Relaxed surfaces of HfTiN (Cmmm)

Miller indices refer to the conventional cell with roughly a = 7.0 Å, b = 7.5 Å, c = 3.1 Å. A slab's termination, or an adsorbate's site, needn't be the most stable one. Unless it was free, the lattice is the bulk crystal's, which may come from another functional.

A (100) slab (6 Hf, 6 N and 6 Ti atoms), relaxed in r2SCAN:
18
Lattice="3.1441 0 0 0 7.5219 0 0 0 24.7878" pbc="T T F"
Ti 1.572 0 7.644
N 1.572 3.761 8.827
N 0 0 8.888
Hf 0 2.236 8.895
Hf 0 5.286 8.895
Ti 1.572 0 10.292
Ti 1.572 3.761 11.016
N 1.572 0 12.394
Hf 0 1.574 12.394
N 0 3.761 12.394
Hf 0 5.948 12.394
Ti 1.572 3.761 13.772
Ti 1.572 0 14.496
N 0 0 15.9
Hf 0 2.236 15.893
Hf 0 5.286 15.893
N 1.572 3.761 15.96
Ti 1.572 0 17.144

A (100) slab with O added as an adsorbate (12 Hf, 12 N, 1 O and 12 Ti atoms), relaxed in r2SCAN with the first 24 atoms held:
37
Lattice="6.2882 0 0 0 7.5219 0 0 0 24.7878" pbc="T T F"
Ti 1.572 0 6.394
Ti 4.716 0 6.394
N 0 0 7.638
N 3.144 0 7.638
Hf 0 2.236 7.645
Hf 3.144 2.236 7.645
N 1.572 3.761 7.577
N 4.716 3.761 7.577
Hf 0 5.286 7.645
Hf 3.144 5.286 7.645
Ti 1.572 0 9.042
Ti 4.716 0 9.042
Ti 1.572 3.761 9.766
Ti 4.716 3.761 9.766
N 1.572 0 11.144
N 4.716 0 11.144
Hf 0 1.574 11.144
Hf 3.144 1.574 11.144
N 0 3.761 11.144
N 3.144 3.761 11.144
Hf 0 5.948 11.144
Hf 3.144 5.948 11.144
Ti 1.572 3.761 12.522
Ti 4.716 3.761 12.522
Ti 1.612 0.019 13.246
Ti 4.677 0.019 13.246
N 0 0.047 14.498
Hf 3.144 5.318 14.537
Hf 0 2.246 14.643
N 3.144 0.03 14.703
Hf 3.144 2.258 14.677
N 1.569 3.774 14.733
N 4.719 3.774 14.733
Hf 0 5.305 14.775
Ti 1.473 7.434 15.928
Ti 4.816 7.434 15.928
O 0 6.441 16.716

A (100) slab with O added as an adsorbate (12 Hf, 12 N, 1 O and 12 Ti atoms), relaxed in r2SCAN with the first 24 atoms held:
37
Lattice="6.2882 0 0 0 7.5219 0 0 0 24.7878" pbc="T T F"
Ti 1.572 0 6.394
Ti 4.716 0 6.394
N 0 0 7.638
N 3.144 0 7.638
Hf 0 2.236 7.645
Hf 3.144 2.236 7.645
N 1.572 3.761 7.577
N 4.716 3.761 7.577
Hf 0 5.286 7.645
Hf 3.144 5.286 7.645
Ti 1.572 0 9.042
Ti 4.716 0 9.042
Ti 1.572 3.761 9.766
Ti 4.716 3.761 9.766
N 1.572 0 11.144
N 4.716 0 11.144
Hf 0 1.574 11.144
Hf 3.144 1.574 11.144
N 0 3.761 11.144
N 3.144 3.761 11.144
Hf 0 5.948 11.144
Hf 3.144 5.948 11.144
Ti 1.572 3.761 12.522
Ti 4.716 3.761 12.522
Ti 1.599 0 13.259
Ti 4.689 0 13.259
N 0 0 14.577
Hf 3.144 2.221 14.63
Hf 0 2.252 14.57
Hf 0 5.27 14.57
Hf 3.144 5.301 14.63
N 3.144 0 14.741
N 1.584 3.761 14.703
N 4.704 3.761 14.703
Ti 1.407 0 15.99
Ti 4.882 0 15.99
O 0 0 17.21

A (100) slab with H added as an adsorbate (1 H, 12 Hf, 12 N and 12 Ti atoms), relaxed in r2SCAN with the first 24 atoms held:
37
Lattice="6.2882 0 0 0 7.5219 0 0 0 24.7878" pbc="T T F"
Ti 1.572 0 6.394
Ti 4.716 0 6.394
N 0 0 7.638
N 3.144 0 7.638
Hf 0 2.236 7.645
Hf 3.144 2.236 7.645
N 1.572 3.761 7.577
N 4.716 3.761 7.577
Hf 0 5.286 7.645
Hf 3.144 5.286 7.645
Ti 1.572 0 9.042
Ti 4.716 0 9.042
Ti 1.572 3.761 9.766
Ti 4.716 3.761 9.766
N 1.572 0 11.144
N 4.716 0 11.144
Hf 0 1.574 11.144
Hf 3.144 1.574 11.144
N 0 3.761 11.144
N 3.144 3.761 11.144
Hf 0 5.948 11.144
Hf 3.144 5.948 11.144
Ti 1.572 3.761 12.522
Ti 4.716 3.761 12.522
Ti 1.601 0.013 13.246
Ti 4.687 0.013 13.246
N 0 0.033 14.566
Hf 3.144 2.254 14.649
Hf 3.144 5.301 14.597
N 3.144 0.018 14.714
Hf 0 2.25 14.652
N 1.572 3.774 14.718
N 4.716 3.774 14.718
Hf 0 5.319 14.665
Ti 1.516 7.497 15.905
Ti 4.771 7.497 15.905
H 0 6.316 16.603

A (100) slab with H added as an adsorbate (1 H, 12 Hf, 12 N and 12 Ti atoms), relaxed in r2SCAN with the first 24 atoms held:
37
Lattice="6.2882 0 0 0 7.5219 0 0 0 24.7878" pbc="T T F"
Ti 1.572 0 6.394
Ti 4.716 0 6.394
N 0 0 7.638
N 3.144 0 7.638
Hf 0 2.236 7.645
Hf 3.144 2.236 7.645
N 1.572 3.761 7.577
N 4.716 3.761 7.577
Hf 0 5.286 7.645
Hf 3.144 5.286 7.645
Ti 1.572 0 9.042
Ti 4.716 0 9.042
Ti 1.572 3.761 9.766
Ti 4.716 3.761 9.766
N 1.572 0 11.144
N 4.716 0 11.144
Hf 0 1.574 11.144
Hf 3.144 1.574 11.144
N 0 3.761 11.144
N 3.144 3.761 11.144
Hf 0 5.948 11.144
Hf 3.144 5.948 11.144
Ti 1.572 3.761 12.522
Ti 4.716 3.761 12.522
Ti 1.591 0 13.256
Ti 4.697 0 13.256
N 0 0 14.605
Hf 0 2.241 14.598
Hf 3.144 2.229 14.639
Hf 0 5.281 14.598
Hf 3.144 5.293 14.639
N 3.144 0 14.698
N 1.576 3.761 14.709
N 4.712 3.761 14.709
Ti 1.483 0 15.935
Ti 4.805 0 15.935
H 0 0 17.158

A (100) slab with H added as an adsorbate (1 H, 12 Hf, 12 N and 12 Ti atoms), relaxed in r2SCAN with the first 24 atoms held:
37
Lattice="6.2882 0 0 0 7.5219 0 0 0 24.7878" pbc="T T F"
Ti 1.572 0 6.394
Ti 4.716 0 6.394
N 0 0 7.638
N 3.144 0 7.638
Hf 0 2.236 7.645
Hf 3.144 2.236 7.645
N 1.572 3.761 7.577
N 4.716 3.761 7.577
Hf 0 5.286 7.645
Hf 3.144 5.286 7.645
Ti 1.572 0 9.042
Ti 4.716 0 9.042
Ti 1.572 3.761 9.766
Ti 4.716 3.761 9.766
N 1.572 0 11.144
N 4.716 0 11.144
Hf 0 1.574 11.144
Hf 3.144 1.574 11.144
N 0 3.761 11.144
N 3.144 3.761 11.144
Hf 0 5.948 11.144
Hf 3.144 5.948 11.144
Ti 1.572 3.761 12.522
Ti 4.716 3.761 12.522
Ti 4.716 0.017 13.245
Ti 1.572 7.516 13.249
Hf 0.003 5.291 14.628
Hf 3.141 5.291 14.628
N 3.145 0.008 14.656
N 6.287 0.008 14.656
Hf 0.005 2.232 14.676
Hf 3.139 2.232 14.676
N 4.716 3.749 14.709
N 1.572 3.79 14.664
Ti 1.572 7.456 15.92
Ti 4.716 7.479 15.906
H 1.572 1.764 16.041

A (100) slab with N added as an adsorbate (12 Hf, 13 N and 12 Ti atoms), relaxed in r2SCAN with the first 24 atoms held:
37
Lattice="6.2882 0 0 0 7.5219 0 0 0 24.7878" pbc="T T F"
Ti 1.572 0 6.394
Ti 4.716 0 6.394
N 0 0 7.638
N 3.144 0 7.638
Hf 0 2.236 7.645
Hf 3.144 2.236 7.645
N 1.572 3.761 7.577
N 4.716 3.761 7.577
Hf 0 5.286 7.645
Hf 3.144 5.286 7.645
Ti 1.572 0 9.042
Ti 4.716 0 9.042
Ti 1.572 3.761 9.766
Ti 4.716 3.761 9.766
N 1.572 0 11.144
N 4.716 0 11.144
Hf 0 1.574 11.144
Hf 3.144 1.574 11.144
N 0 3.761 11.144
N 3.144 3.761 11.144
Hf 0 5.948 11.144
Hf 3.144 5.948 11.144
Ti 1.572 3.761 12.522
Ti 4.716 3.761 12.522
Ti 1.607 0.007 13.248
Ti 4.681 0.007 13.249
N 0 0.061 14.465
Hf 3.145 5.311 14.549
N 3.144 0.023 14.698
Hf 0 2.239 14.668
Hf 3.144 2.253 14.665
N 1.571 3.761 14.731
N 4.718 3.761 14.731
Hf 0.001 5.297 14.806
Ti 1.457 7.416 15.967
Ti 4.832 7.413 15.968
N 0.001 6.44 16.684

A (100) slab with N added as an adsorbate (12 Hf, 13 N and 12 Ti atoms), relaxed in r2SCAN with the first 24 atoms held:
37
Lattice="6.2882 0 0 0 7.5219 0 0 0 24.7878" pbc="T T F"
Ti 1.572 0 6.394
Ti 4.716 0 6.394
N 0 0 7.638
N 3.144 0 7.638
Hf 0 2.236 7.645
Hf 3.144 2.236 7.645
N 1.572 3.761 7.577
N 4.716 3.761 7.577
Hf 0 5.286 7.645
Hf 3.144 5.286 7.645
Ti 1.572 0 9.042
Ti 4.716 0 9.042
Ti 1.572 3.761 9.766
Ti 4.716 3.761 9.766
N 1.572 0 11.144
N 4.716 0 11.144
Hf 0 1.574 11.144
Hf 3.144 1.574 11.144
N 0 3.761 11.144
N 3.144 3.761 11.144
Hf 0 5.948 11.144
Hf 3.144 5.948 11.144
Ti 1.572 3.761 12.522
Ti 4.716 3.761 12.522
Ti 1.572 7.474 13.245
Ti 4.716 7.521 13.232
Hf 0.021 2.213 14.582
Hf 3.123 2.213 14.582
N 4.716 3.619 14.605
N 1.572 3.738 14.724
N 3.156 7.479 14.656
N 6.276 7.479 14.656
Hf 3.185 5.266 14.798
Hf 6.247 5.266 14.798
Ti 1.572 0.076 15.897
Ti 4.716 7.518 15.969
N 4.716 5.737 16.248
